Relaxed point defects in PoSe3Be4 (Pmm2)

Each is one defect in a periodic cell, named by the atoms that it adds and removes. Nearby atoms may have rearranged, and its site needn't be the most stable one. Unless it was free, the lattice is the bulk crystal's, which may come from another functional.

One interstitial H atom (Be24HPo6Se18, charge -1), relaxed in r2SCAN+rVV10:
49
Lattice="3.7689 -7.5465 5.3044 3.7689 -7.5465 -5.3044 7.5379 7.5465 0" pbc="T T T"
Po 3.771 -7.547 -5.236
Se 7.544 -3.771 -5.092
Be 5.641 -3.768 -3.931
Be 9.435 -3.778 -3.931
Be 5.706 -7.547 -3.735
Be 9.372 0.004 -3.73
Se 5.656 -9.514 -2.608
Se 5.653 -5.588 -2.586
Se 9.427 -5.588 -2.578
Se 5.655 -1.96 -2.581
Se 9.433 -1.963 -2.589
Se 9.427 1.967 -2.604
Be 3.766 -5.495 -1.361
Be 11.315 -2.045 -1.36
Be 7.522 -9.592 -1.344
Be 7.539 -5.488 -1.339
Be 11.307 -5.543 -1.301
Be 7.542 -2.057 -1.342
Be 3.774 -2.001 -1.306
Be 7.559 2.048 -1.339
Po 11.322 -7.654 -0.034
Po 3.772 -7.546 0.041
Se 3.737 -3.775 0.015
Se 7.542 -3.775 0.049
Se 11.342 -3.773 0.016
Po 3.765 0.104 -0.034
Se 7.545 -11.319 0.059
Po 7.552 -7.544 0.076
Po 7.53 -0.009 0.075
Se 7.539 3.772 0.06
Be 5.656 -11.32 1.327
Be 5.589 -3.769 1.295
Be 9.488 -3.778 1.3
Be 9.419 3.773 1.327
Be 5.645 -7.552 1.613
Be 9.498 -7.544 1.577
Be 5.585 0.002 1.58
Be 9.43 0.005 1.614
Se 5.671 -9.525 2.707
Se 5.573 -5.577 2.666
Se 9.509 -5.583 2.673
Se 5.574 -1.968 2.666
Se 9.507 -1.974 2.672
Se 9.413 1.973 2.71
H 7.531 -3.78 2.843
Be 7.543 -4.973 3.64
Be 7.534 -2.587 3.633
Be 3.748 -5.495 3.962
Be 11.333 -2.048 3.963

One interstitial H atom (Be24HPo6Se18, atomic moments summing to 0.5 μB), relaxed in r2SCAN+rVV10:
49
Lattice="3.7689 -7.5465 5.3044 3.7689 -7.5465 -5.3044 7.5379 7.5465 0" pbc="T T T"
Se 7.535 -3.802 -5.27
Po 11.303 -0.042 -5.277
Be 5.644 -3.814 -4.003
Be 9.424 -3.795 -4.026
Be 5.643 -7.581 -3.714
Be 9.422 -0.026 -3.718
Se 9.427 -5.593 -2.65
Se 5.647 -9.569 -2.63
Se 5.644 -5.616 -2.618
Se 5.648 -2.024 -2.617
Se 9.412 -2.015 -2.638
Se 9.397 1.959 -2.646
Be 7.536 -9.672 -1.398
Be 3.732 -5.525 -1.389
Be 7.551 -5.528 -1.391
Be 11.293 -5.526 -1.378
Be 3.731 -2.087 -1.396
Be 7.531 -2.103 -1.37
Be 11.289 -2.129 -1.4
Be 7.527 2.029 -1.379
Se 7.523 -11.352 0.037
Po 7.629 -7.611 -0.014
Po 11.312 -7.586 0.025
Se 3.753 -3.813 0.014
Se 7.534 -3.825 0.024
Se 11.294 -3.817 0.02
Po 11.197 -0.066 -0.019
Po 3.754 -0.043 0.028
Po 7.524 -0.038 0.021
Se 7.539 3.749 0.004
H 5.646 -6.253 0.318
Be 5.64 -3.815 1.298
Be 9.409 -3.809 1.291
Be 13.171 -3.769 1.304
Be 9.412 3.736 1.282
Be 5.639 -7.331 1.419
Be 9.447 -7.588 1.619
Be 5.638 -0.027 1.58
Be 9.38 -0.039 1.616
Se 5.65 -9.495 2.623
Se 9.408 -5.604 2.683
Se 5.655 -2.001 2.664
Se 9.416 -2.018 2.68
Se 9.412 1.943 2.682
Se 5.641 -5.542 2.757
Be 7.529 -2.093 3.93
Be 11.331 -2.077 3.896
Be 3.742 -5.522 3.96
Be 7.532 -5.519 3.96

One interstitial H atom (Be48HPo12Se36, charge +1), relaxed in r2SCAN+rVV10:
97
Lattice="0 7.5465 -10.6088 0 -7.5465 -10.6088 -11.3068 7.5465 0" pbc="T T T"
Po -0.013 0 -21.176
Be -5.647 3.78 -19.918
Se -5.647 1.993 -18.51
Se -1.883 1.978 -18.529
Se -9.421 5.566 -18.535
Se -5.654 5.567 -18.529
Be -3.754 2.056 -17.269
Be -11.301 5.492 -17.281
Be -7.541 5.492 -17.281
Be -11.302 9.601 -17.281
Po -3.766 0 -15.873
Se -11.302 3.77 -15.882
Se -7.541 3.77 -15.883
Se -3.768 3.772 -15.878
Po -11.302 7.546 -15.875
Po -7.541 7.546 -15.876
Se -11.302 11.322 -15.882
Be -9.421 3.764 -14.612
Be -5.651 3.76 -14.619
Be -1.885 3.785 -14.619
Be -5.648 0 -14.32
Be -1.88 0 -14.33
Be -9.421 7.546 -14.326
Be -5.656 7.546 -14.332
Se -1.889 -1.986 -13.239
Se -9.422 1.977 -13.223
Se -5.653 1.974 -13.226
Se -1.889 1.985 -13.24
Se -9.421 5.573 -13.218
Se -5.646 5.56 -13.24
Se -1.883 5.572 -13.226
Se -9.422 9.519 -13.219
Be -0.001 -5.501 -11.978
Be -3.768 -2.062 -11.983
Be -0.012 -2.098 -12.007
Be -7.536 2.045 -11.979
Be -3.769 2.062 -11.983
Be -0.013 2.098 -12.008
Be -7.522 5.444 -12.011
Be -3.767 5.483 -11.983
Be -0.001 5.5 -11.978
Be -7.523 9.648 -12.011
Se -3.768 -3.774 -10.578
Se -0.004 -3.778 -10.578
Po -7.524 -0.001 -10.568
Po -3.748 0 -10.573
Po -0.142 0 -10.615
Se -7.532 3.768 -10.578
Se -3.768 3.773 -10.578
Se -0.004 3.777 -10.578
Po -7.384 7.546 -10.623
Po -3.794 7.546 -10.574
Se -7.532 11.324 -10.578
H -9.402 7.545 -10.446
Be -1.89 -3.78 -9.309
Be -9.422 3.759 -9.325
Be -5.647 3.766 -9.309
Be -1.89 3.78 -9.309
Be -9.422 11.335 -9.325
Be -9.422 0 -9.023
Be -5.647 0 -9.006
Be -1.893 7.546 -9.007
Be -1.941 0 -8.907
Be -9.429 7.546 -8.941
Be -5.596 7.546 -8.9
Se -1.889 -1.992 -7.902
Se -9.422 1.98 -7.927
Se -5.654 1.979 -7.92
Se -1.889 1.992 -7.902
Se -9.421 5.569 -7.941
Se -5.647 5.553 -7.9
Se -1.882 5.568 -7.92
Se -9.421 9.523 -7.942
Be -3.782 -2.057 -6.66
Be -0.001 -2.049 -6.662
Be -0.001 2.049 -6.663
Be -7.542 2.054 -6.673
Be -3.782 2.057 -6.66
Be -7.536 5.498 -6.662
Be -3.753 5.49 -6.659
Be -7.536 9.595 -6.663
Po -3.771 0 -5.266
Se -7.541 3.775 -5.274
Se -3.768 3.773 -5.269
Po -11.304 7.547 -5.26
Po -7.539 7.546 -5.26
Be -9.421 3.782 -4.003
Be -5.652 3.786 -4.01
Be -1.885 3.761 -4.01
Be -1.889 0 -3.712
Be -9.422 7.546 -3.706
Se -5.646 1.985 -2.632
Se -1.883 1.974 -2.618
Se -9.422 5.569 -2.614
Se -5.652 5.572 -2.617
Be -3.767 2.063 -1.375
Be -7.536 5.501 -1.37
